Relaxed structures: R-3m Ba2PCl(0001) on Fd-3m Si(111)

6 cells of Ba2PCl(0001) on 8 of Si(111), with [01-10] along [10-1]; the film is strained by −4.5% and −4.5% in the plane and +5.1% along its normal. The learned potential PET-MAD placed the film on the substrate, for up to three pairs of terminations. DFT then relaxed up to 6 Å on each side of the interface, with the rest of the substrate held and the rest of the film rigid, and the same atoms of each slab alone.

The interface (36 Ba, 18 Cl, 8 H, 18 P and 128 Si atoms), relaxed in r2SCAN+rVV10:
208
Lattice="7.6806 0 0 0 13.3032 0 0 0 64" pbc="T T F"
H 0.012 0.006 7.479
H 3.852 0.006 7.479
H 1.932 3.332 7.479
H 5.772 3.332 7.479
H 0.012 6.657 7.479
H 3.852 6.657 7.479
H 1.932 9.983 7.479
H 5.772 9.983 7.479
Si 0.009 0.004 8.973
Si 3.849 0.004 8.973
Si 1.929 3.33 8.973
Si 5.769 3.33 8.973
Si 0.009 6.655 8.973
Si 3.849 6.655 8.973
Si 1.929 9.981 8.973
Si 5.769 9.981 8.973
Si 1.928 1.111 9.729
Si 5.768 1.111 9.729
Si 0.008 4.437 9.729
Si 3.848 4.437 9.729
Si 1.928 7.763 9.729
Si 5.768 7.763 9.729
Si 0.008 11.088 9.729
Si 3.848 11.088 9.729
Si 1.929 1.112 12.078
Si 5.77 1.112 12.078
Si 0.009 4.438 12.078
Si 3.85 4.438 12.078
Si 1.929 7.764 12.078
Si 5.77 7.764 12.078
Si 0.009 11.09 12.078
Si 3.85 11.09 12.078
Si 0.01 2.22 12.857
Si 3.85 2.22 12.857
Si 1.93 5.546 12.857
Si 5.77 5.546 12.857
Si 0.01 8.872 12.857
Si 3.85 8.872 12.857
Si 1.93 12.198 12.857
Si 5.77 12.198 12.857
Si 0 2.217 15.204
Si 3.84 2.217 15.204
Si 1.92 5.543 15.204
Si 5.76 5.543 15.204
Si 0 8.869 15.204
Si 3.84 8.869 15.204
Si 1.92 12.195 15.204
Si 5.76 12.195 15.204
Si 0 0 15.988
Si 3.84 0 15.988
Si 1.92 3.326 15.988
Si 5.76 3.326 15.988
Si 0 6.652 15.988
Si 3.84 6.652 15.988
Si 1.92 9.977 15.988
Si 5.76 9.977 15.988
Si 0 0 18.34
Si 3.84 0 18.34
Si 1.92 3.326 18.34
Si 5.76 3.326 18.34
Si 0 6.652 18.34
Si 3.84 6.652 18.34
Si 1.92 9.977 18.34
Si 5.76 9.977 18.34
Si 1.92 1.109 19.123
Si 5.76 1.109 19.123
Si 0 4.434 19.123
Si 3.84 4.434 19.123
Si 1.92 7.76 19.123
Si 5.76 7.76 19.123
Si 0 11.086 19.123
Si 3.84 11.086 19.123
Si 1.92 1.109 21.475
Si 5.76 1.109 21.475
Si 0 4.434 21.475
Si 3.84 4.434 21.475
Si 1.92 7.76 21.475
Si 5.76 7.76 21.475
Si 0 11.086 21.475
Si 3.84 11.086 21.475
Si 0 2.217 22.259
Si 3.84 2.217 22.259
Si 1.92 5.543 22.259
Si 5.76 5.543 22.259
Si 0 8.869 22.259
Si 3.84 8.869 22.259
Si 1.92 12.195 22.259
Si 5.76 12.195 22.259
Si 0 2.217 24.611
Si 3.84 2.217 24.611
Si 1.92 5.543 24.611
Si 5.76 5.543 24.611
Si 0 8.869 24.611
Si 3.84 8.869 24.611
Si 1.92 12.195 24.611
Si 5.76 12.195 24.611
Si 0 0 25.395
Si 3.84 0 25.395
Si 1.92 3.326 25.395
Si 5.76 3.326 25.395
Si 0 6.652 25.395
Si 3.84 6.652 25.395
Si 1.92 9.977 25.395
Si 5.76 9.977 25.395
Si 0.029 6.626 27.733
Si 3.834 6.668 27.743
Si 5.756 10.002 27.744
Si 0.031 0 27.769
Si 1.923 3.312 27.759
Si 5.769 3.347 27.751
Si 1.872 9.964 27.752
Si 3.839 13.298 27.762
Si 5.792 7.764 28.442
Si 5.774 1.126 28.485
Si 3.832 4.444 28.521
Si 3.794 11.069 28.511
Si 1.956 1.119 28.614
Si 0.02 4.42 28.57
Si 1.914 7.751 28.57
Si 7.659 11.103 28.601
Si 5.847 1.157 30.847
Si 5.902 7.8 30.761
Si 0.104 4.335 30.935
Si 3.708 4.494 30.913
Si 1.816 7.672 30.933
Si 3.662 11.091 30.863
Si 0.033 11.03 30.983
Si 1.799 1.009 31.064
Si 3.792 2.188 31.239
Si 5.798 5.52 31.346
Si 3.848 8.783 31.341
Si 5.675 12.178 31.383
Si 0.007 8.863 31.91
Si 7.648 2.201 31.995
Si 1.869 5.538 32.008
Si 1.861 12.143 32.031
Cl 5.863 5.726 33.547
Cl 4.144 8.607 33.533
Cl 5.193 12.477 33.559
Ba 3.592 1.647 35.279
Ba 7.492 3.847 35.294
Ba 7.28 8.307 35.294
Ba 7.592 12.804 35.341
Ba 3.412 6.146 35.38
Ba 3.444 10.717 35.502
P 6.122 1.676 37.022
P 2.296 3.854 37.106
P 6.092 6.083 37.126
P 6.133 10.607 37.086
P 2.203 8.385 37.159
P 2.307 12.921 37.277
Ba 4.836 3.883 38.841
Ba 4.825 8.354 38.842
Ba 0.96 1.765 38.922
Ba 0.975 6.12 38.865
Ba 0.973 10.596 38.916
Ba 4.901 12.816 38.898
Cl 3.554 1.72 41.041
Cl 7.394 3.938 41.041
Cl 3.554 6.155 41.041
Cl 7.394 8.372 41.041
Cl 3.554 10.589 41.041
Cl 7.394 12.807 41.041
Ba 6.114 1.722 43.185
Ba 2.274 3.939 43.185
Ba 6.114 6.156 43.185
Ba 2.274 8.373 43.185
Ba 6.114 10.591 43.185
Ba 2.274 12.808 43.185
P 0.996 1.721 44.952
P 4.836 3.939 44.952
P 0.996 6.156 44.952
P 4.836 8.373 44.952
P 0.996 10.59 44.952
P 4.836 12.807 44.952
Ba 3.555 1.721 46.717
Ba 7.395 3.938 46.717
Ba 3.555 6.155 46.717
Ba 7.395 8.373 46.717
Ba 3.555 10.59 46.717
Ba 7.395 12.807 46.717
Cl 6.114 1.72 48.864
Cl 2.274 3.938 48.864
Cl 6.114 6.155 48.864
Cl 2.274 8.372 48.864
Cl 6.114 10.589 48.864
Cl 2.274 12.807 48.864
Ba 1.025 1.722 51.03
Ba 4.801 3.937 51.035
Ba 1.025 6.156 51.03
Ba 4.801 8.372 51.035
Ba 1.025 10.591 51.03
Ba 4.801 12.806 51.035
P 3.566 1.722 52.821
P 7.386 3.939 52.765
P 3.566 6.157 52.821
P 7.386 8.373 52.765
P 3.566 10.591 52.821
P 7.386 12.808 52.765
Ba 6.195 1.719 54.505
Ba 6.195 6.154 54.505
Ba 6.195 10.588 54.505
Ba 2.179 3.938 54.613
Ba 2.179 8.373 54.613
Ba 2.179 12.807 54.613
Cl 0.932 1.724 56.45
Cl 0.932 6.158 56.45
Cl 0.932 10.593 56.45

The strained slab of R-3m Ba2PCl(0001) alone (36 Ba, 18 Cl and 18 P atoms), relaxed in r2SCAN+rVV10:
72
Lattice="7.6806 0 0 0 13.3032 0 0 0 36" pbc="T T F"
Cl 4.913 3.974 6.539
Cl 4.913 8.409 6.539
Cl 4.913 12.843 6.539
Ba 3.66 1.757 8.342
Ba 3.66 6.191 8.342
Ba 3.66 10.626 8.342
Ba 7.345 3.973 8.457
Ba 7.345 8.407 8.457
Ba 7.345 12.841 8.457
P 2.289 3.974 10.143
P 2.289 8.408 10.143
P 2.289 12.843 10.143
P 6.147 1.756 10.199
P 6.147 6.19 10.199
P 6.147 10.625 10.199
Ba 1.047 1.756 11.92
Ba 4.83 3.973 11.937
Ba 1.047 6.191 11.92
Ba 4.83 8.408 11.937
Ba 1.047 10.625 11.92
Ba 4.83 12.842 11.937
Cl 3.576 1.758 14.091
Cl 7.417 3.975 14.091
Cl 3.576 6.192 14.091
Cl 7.417 8.409 14.091
Cl 3.576 10.626 14.091
Cl 7.417 12.844 14.091
Ba 6.137 1.759 16.235
Ba 2.297 3.976 16.235
Ba 6.137 6.193 16.235
Ba 2.297 8.41 16.235
Ba 6.137 10.628 16.235
Ba 2.297 12.845 16.235
P 1.018 1.759 18.002
P 4.859 3.976 18.002
P 1.018 6.193 18.002
P 4.859 8.41 18.002
P 1.018 10.627 18.002
P 4.859 12.845 18.002
Ba 3.577 1.758 19.767
Ba 7.418 3.975 19.767
Ba 3.577 6.192 19.767
Ba 7.418 8.41 19.767
Ba 3.577 10.627 19.767
Ba 7.418 12.844 19.767
Cl 6.137 1.758 21.914
Cl 2.296 3.975 21.914
Cl 6.137 6.192 21.914
Cl 2.296 8.409 21.914
Cl 6.137 10.626 21.914
Cl 2.296 12.844 21.914
Ba 1.048 1.759 24.08
Ba 4.824 3.974 24.085
Ba 1.048 6.193 24.08
Ba 4.824 8.409 24.085
Ba 1.048 10.628 24.08
Ba 4.824 12.843 24.085
P 7.409 3.976 25.815
P 7.409 8.41 25.815
P 7.409 12.845 25.815
P 3.589 1.759 25.871
P 3.589 6.194 25.871
P 3.589 10.628 25.871
Ba 6.218 1.756 27.555
Ba 6.218 6.191 27.555
Ba 6.218 10.625 27.555
Ba 2.202 3.975 27.663
Ba 2.202 8.41 27.663
Ba 2.202 12.844 27.663
Cl 0.955 1.761 29.5
Cl 0.955 6.195 29.5
Cl 0.955 10.63 29.5
